Relaxed crystal structures

Ta3V3C (Fd-3m), relaxed in r2SCAN:
{"group": "Fd-3m", "origin": 2, "cell": {"a": 11.684}, "sites": [["Ta", "48f", 0.4356, 0.125, 0.125], ["V", "16c", 0, 0, 0], ["V", "32e", 0.2054, 0.2054, 0.2054], ["C", "16d", 0.5, 0.5, 0.5]]}

Ta3PtGa2C (Fd-3m), relaxed in r2SCAN:
{"group": "Fd-3m", "origin": 2, "cell": {"a": 11.739}, "sites": [["Ta", "48f", 0.443, 0.125, 0.125], ["Pt", "16c", 0, 0, 0], ["Ga", "32e", 0.211, 0.211, 0.211], ["C", "16d", 0.5, 0.5, 0.5]]}

Ta3AgAl2C (Fd-3m), relaxed in r2SCAN:
{"group": "Fd-3m", "origin": 2, "cell": {"a": 11.842}, "sites": [["Ta", "48f", 0.4449, 0.125, 0.125], ["Ag", "16c", 0, 0, 0], ["Al", "32e", 0.2106, 0.2106, 0.2106], ["C", "16d", 0.5, 0.5, 0.5]]}

Zr3Ta3C (Fd-3m), relaxed in PBEsol:
{"group": "Fd-3m", "origin": 2, "cell": {"a": 12.584}, "sites": [["Zr", "48f", 0.4383, 0.125, 0.125], ["Ta", "16c", 0, 0, 0], ["Ta", "32e", 0.2079, 0.2079, 0.2079], ["C", "16d", 0.5, 0.5, 0.5]]}

Zr3Ta2AlC (Fd-3m), relaxed in PBEsol:
{"group": "Fd-3m", "origin": 2, "cell": {"a": 12.53}, "sites": [["Zr", "48f", 0.4421, 0.125, 0.125], ["Al", "16c", 0, 0, 0], ["Ta", "32e", 0.2044, 0.2044, 0.2044], ["C", "16d", 0.5, 0.5, 0.5]]}

Ta3CuGe2C (Fd-3m), relaxed in r2SCAN:
{"group": "Fd-3m", "origin": 2, "cell": {"a": 11.628}, "sites": [["Ta", "48f", 0.4325, 0.125, 0.125], ["Cu", "16c", 0, 0, 0], ["Ge", "32e", 0.2167, 0.2167, 0.2167], ["C", "16d", 0.5, 0.5, 0.5]]}

Ta3NbGa2C (Fd-3m), relaxed in r2SCAN:
{"group": "Fd-3m", "origin": 2, "cell": {"a": 11.878}, "sites": [["Ta", "48f", 0.4334, 0.125, 0.125], ["Nb", "16c", 0, 0, 0], ["Ga", "32e", 0.2182, 0.2182, 0.2182], ["C", "16d", 0.5, 0.5, 0.5]]}

Ta3RuSn2C (Fd-3m), relaxed in PBEsol:
{"group": "Fd-3m", "origin": 2, "cell": {"a": 12.075}, "sites": [["Ta", "48f", 0.4447, 0.125, 0.125], ["Ru", "16c", 0, 0, 0], ["Sn", "32e", 0.2132, 0.2132, 0.2132], ["C", "16d", 0.5, 0.5, 0.5]]}

Ta3PdGa2C (Fd-3m), relaxed in r2SCAN:
{"group": "Fd-3m", "origin": 2, "cell": {"a": 11.73}, "sites": [["Ta", "48f", 0.4433, 0.125, 0.125], ["Pd", "16c", 0, 0, 0], ["Ga", "32e", 0.2103, 0.2103, 0.2103], ["C", "16d", 0.5, 0.5, 0.5]]}

Ta3RhGe2C (Fd-3m), relaxed in r2SCAN:
{"group": "Fd-3m", "origin": 2, "cell": {"a": 11.686}, "sites": [["Ta", "48f", 0.4414, 0.125, 0.125], ["Rh", "16c", 0, 0, 0], ["Ge", "32e", 0.2136, 0.2136, 0.2136], ["C", "16d", 0.5, 0.5, 0.5]]}

Ta3PtGe2C (Fd-3m), relaxed in r2SCAN:
{"group": "Fd-3m", "origin": 2, "cell": {"a": 11.764}, "sites": [["Ta", "48f", 0.4406, 0.125, 0.125], ["Pt", "16c", 0, 0, 0], ["Ge", "32e", 0.2169, 0.2169, 0.2169], ["C", "16d", 0.5, 0.5, 0.5]]}

Ta3CoGe2C (Fd-3m), relaxed in r2SCAN:
{"group": "Fd-3m", "origin": 2, "cell": {"a": 11.519}, "sites": [["Ta", "48f", 0.4354, 0.125, 0.125], ["Co", "16c", 0, 0, 0], ["Ge", "32e", 0.2122, 0.2122, 0.2122], ["C", "16d", 0.5, 0.5, 0.5]]}

Ta3IrGe2C (Fd-3m), relaxed in r2SCAN:
{"group": "Fd-3m", "origin": 2, "cell": {"a": 11.705}, "sites": [["Ta", "48f", 0.442, 0.125, 0.125], ["Ir", "16c", 0, 0, 0], ["Ge", "32e", 0.2139, 0.2139, 0.2139], ["C", "16d", 0.5, 0.5, 0.5]]}

Ta3IrGe2C (Fd-3m), relaxed in PBEsol:
{"group": "Fd-3m", "origin": 2, "cell": {"a": 11.658}, "sites": [["Ta", "48f", 0.4417, 0.125, 0.125], ["Ir", "16c", 0, 0, 0], ["Ge", "32e", 0.214, 0.214, 0.214], ["C", "16d", 0.5, 0.5, 0.5]]}

Ta3RhGe2C (Fd-3m), relaxed in PBEsol:
{"group": "Fd-3m", "origin": 2, "cell": {"a": 11.636}, "sites": [["Ta", "48f", 0.4411, 0.125, 0.125], ["Rh", "16c", 0, 0, 0], ["Ge", "32e", 0.2136, 0.2136, 0.2136], ["C", "16d", 0.5, 0.5, 0.5]]}

Ta3RhGe2C (F-43m), relaxed in r2SCAN:
{"group": "F-43m", "cell": {"a": 11.773}, "sites": [["Ta", "24f", 0.3142, 0, 0], ["Ta", "24g", 0.4366, 0.25, 0.25], ["Rh", "16e", 0.09, 0.09, 0.09], ["Ge", "16e", 0.6595, 0.6595, 0.6595], ["Ge", "16e", 0.885, 0.885, 0.885], ["C", "16e", 0.375, 0.375, 0.375]]}

Ta3RhGe2C (P3m1), relaxed in r2SCAN:
{"group": "P3m1", "cell": {"a": 3.077, "c": 12.817}, "sites": [["C", "1b", "1/3", "2/3", 0], ["Ta", "1c", "2/3", "1/3", 0.0965], ["Ge", "1a", 0, 0, 0.2619], ["Ta", "1c", "2/3", "1/3", 0.4232], ["Rh", "1b", "1/3", "2/3", 0.5838], ["Ge", "1c", "2/3", "1/3", 0.7304], ["Ta", "1a", 0, 0, 0.9053]]}
